Relaxed structures: Ca5InSi2

One point defect at a time was put into Ca5InSi2: Si vacancy; Ca vacancy (14-fold site); In vacancy. The perfect cell has 32 atoms. Its lattice was held, and the atoms relaxed.

Ca5InSi2 (Fmmm), relaxed in r2SCAN:
{"group": "Fmmm", "cell": {"a": 11.025, "b": 11.025, "c": 15.248}, "sites": [["Ca", "8e", 0.25, 0.25, 0], ["Ca", "16m", 0, 0.1779, 0.1356], ["Ca", "16n", 0.1781, 0, 0.3645], ["In", "8f", 0.25, 0.25, 0.25], ["Si", "8g", 0.1101, 0, 0], ["Si", "8h", 0, 0.1101, 0.5]]}

Ca5InSi2 (Fmmm), relaxed in PBEsol:
{"group": "Fmmm", "cell": {"a": 10.907, "b": 10.907, "c": 15.042}, "sites": [["Ca", "8e", 0.25, 0.25, 0], ["Ca", "16m", 0, 0.1766, 0.1365], ["Ca", "16n", 0.1767, 0, 0.3635], ["In", "8f", 0.25, 0.25, 0.25], ["Si", "8g", 0.1113, 0, 0], ["Si", "8h", 0, 0.1113, 0.5]]}

A neutral Si vacancy in Ca5InSi2 (Fmmm), 32-atom cell, relaxed in r2SCAN:
{"group": "Cmm2", "cell": {"a": 11.025, "b": 15.248, "c": 11.025}, "sites": [["Ca", "4d", 0.2445, 0, 0.9977], ["Ca", "4d", 0.2493, 0.5, 0.5001], ["Ca", "4e", 0, 0.1354, 0.4312], ["Ca", "4e", 0, 0.1374, 0.0774], ["Ca", "4e", 0, 0.3499, 0.9036], ["Ca", "4e", 0, 0.3674, 0.5674], ["Ca", "8f", 0.1782, 0.1354, 0.7496], ["Ca", "8f", 0.1799, 0.3614, 0.2574], ["In", "4c", 0.25, 0.25, 0.0035], ["In", "4c", 0.25, 0.25, 0.5038], ["Si", "2a", 0, 0, 0.6412], ["Si", "2a", 0, 0, 0.8623], ["Si", "2b", 0, 0.5, 0.3472], ["Si", "4d", 0.1108, 0.5, 0.7554], ["Si", "4d", 0.1116, 0, 0.2514]]}

A neutral Si vacancy in Ca5InSi2 (Fmmm), 32-atom cell, relaxed in PBEsol:
{"group": "Cmm2", "cell": {"a": 10.907, "b": 15.042, "c": 10.907}, "sites": [["Ca", "4d", 0.2465, 0, 0.9984], ["Ca", "4d", 0.249, 0.5, 0.4999], ["Ca", "4e", 0, 0.1364, 0.4297], ["Ca", "4e", 0, 0.1377, 0.0782], ["Ca", "4e", 0, 0.3502, 0.9042], ["Ca", "4e", 0, 0.3662, 0.5684], ["Ca", "8f", 0.177, 0.1362, 0.7498], ["Ca", "8f", 0.1781, 0.3607, 0.2567], ["In", "4c", 0.25, 0.25, 0.0032], ["In", "4c", 0.25, 0.25, 0.5037], ["Si", "2a", 0, 0, 0.6402], ["Si", "2a", 0, 0, 0.8636], ["Si", "2b", 0, 0.5, 0.3491], ["Si", "4d", 0.1116, 0.5, 0.7541], ["Si", "4d", 0.1126, 0, 0.2516]]}

A neutral Ca vacancy (14-fold site) in Ca5InSi2 (Fmmm), 32-atom cell, relaxed in r2SCAN:
{"group": "C2/m", "cell": {"a": 11.025, "b": 15.248, "c": 11.025, "beta": 90.0}, "sites": [["Ca", "2b", 0, 0.5, 0], ["Ca", "2c", 0, 0, 0.5], ["Ca", "2d", 0, 0.5, 0.5], ["Ca", "8j", 0.0666, 0.1264, 0.7652], ["Ca", "8j", 0.0691, 0.3622, 0.2521], ["Ca", "8j", 0.2342, 0.1268, 0.0657], ["Ca", "8j", 0.2488, 0.3625, 0.5706], ["In", "4g", 0, 0.2623, 0], ["In", "4h", 0, 0.2466, 0.5], ["Si", "4i", 0.1396, 0.5, 0.7514], ["Si", "4i", 0.145, 0, 0.2627], ["Si", "4i", 0.2364, 0.5, 0.1462], ["Si", "4i", 0.2487, 0, 0.6387]]}

A neutral Ca vacancy (14-fold site) in Ca5InSi2 (Fmmm), 32-atom cell, relaxed in PBEsol:
{"group": "C2/m", "cell": {"a": 10.907, "b": 15.042, "c": 10.907, "beta": 90.0}, "sites": [["Ca", "2b", 0, 0.5, 0], ["Ca", "2c", 0, 0, 0.5], ["Ca", "2d", 0, 0.5, 0.5], ["Ca", "8j", 0.068, 0.1278, 0.7648], ["Ca", "8j", 0.0715, 0.3608, 0.2531], ["Ca", "8j", 0.2341, 0.1282, 0.0666], ["Ca", "8j", 0.2481, 0.3612, 0.5732], ["In", "4g", 0, 0.2634, 0], ["In", "4h", 0, 0.2457, 0.5], ["Si", "4i", 0.138, 0.5, 0.7524], ["Si", "4i", 0.144, 0, 0.2623], ["Si", "4i", 0.2363, 0.5, 0.1454], ["Si", "4i", 0.2483, 0, 0.6368]]}

A neutral In vacancy in Ca5InSi2 (Fmmm), 32-atom cell, relaxed in r2SCAN:
{"group": "C222", "cell": {"a": 11.025, "b": 15.248, "c": 11.025}, "sites": [["Ca", "4g", 0, 0.2422, 0], ["Ca", "4h", 0, 0.2472, 0.5], ["Ca", "8l", 0.0738, 0.3834, 0.7439], ["Ca", "8l", 0.0744, 0.113, 0.7485], ["Ca", "8l", 0.2466, 0.1154, 0.0751], ["Ca", "8l", 0.2489, 0.3858, 0.4265], ["In", "2a", 0, 0, 0], ["In", "2c", 0, 0.5, 0.5], ["In", "2d", 0, 0, 0.5], ["Si", "4k", 0.25, 0.25, 0.6388], ["Si", "4k", 0.25, 0.25, 0.8618], ["Si", "8l", 0.1384, 0.2524, 0.248]]}

A neutral In vacancy in Ca5InSi2 (Fmmm), 32-atom cell, relaxed in PBEsol:
{"group": "C222", "cell": {"a": 10.907, "b": 15.042, "c": 10.907}, "sites": [["Ca", "4g", 0, 0.2418, 0], ["Ca", "4h", 0, 0.2479, 0.5], ["Ca", "8l", 0.0746, 0.3845, 0.7454], ["Ca", "8l", 0.0753, 0.1122, 0.7485], ["Ca", "8l", 0.248, 0.1143, 0.0758], ["Ca", "8l", 0.2492, 0.3866, 0.4257], ["In", "2a", 0, 0, 0], ["In", "2c", 0, 0.5, 0.5], ["In", "2d", 0, 0, 0.5], ["Si", "4k", 0.25, 0.25, 0.638], ["Si", "4k", 0.25, 0.25, 0.8629], ["Si", "8l", 0.1375, 0.2521, 0.2484]]}
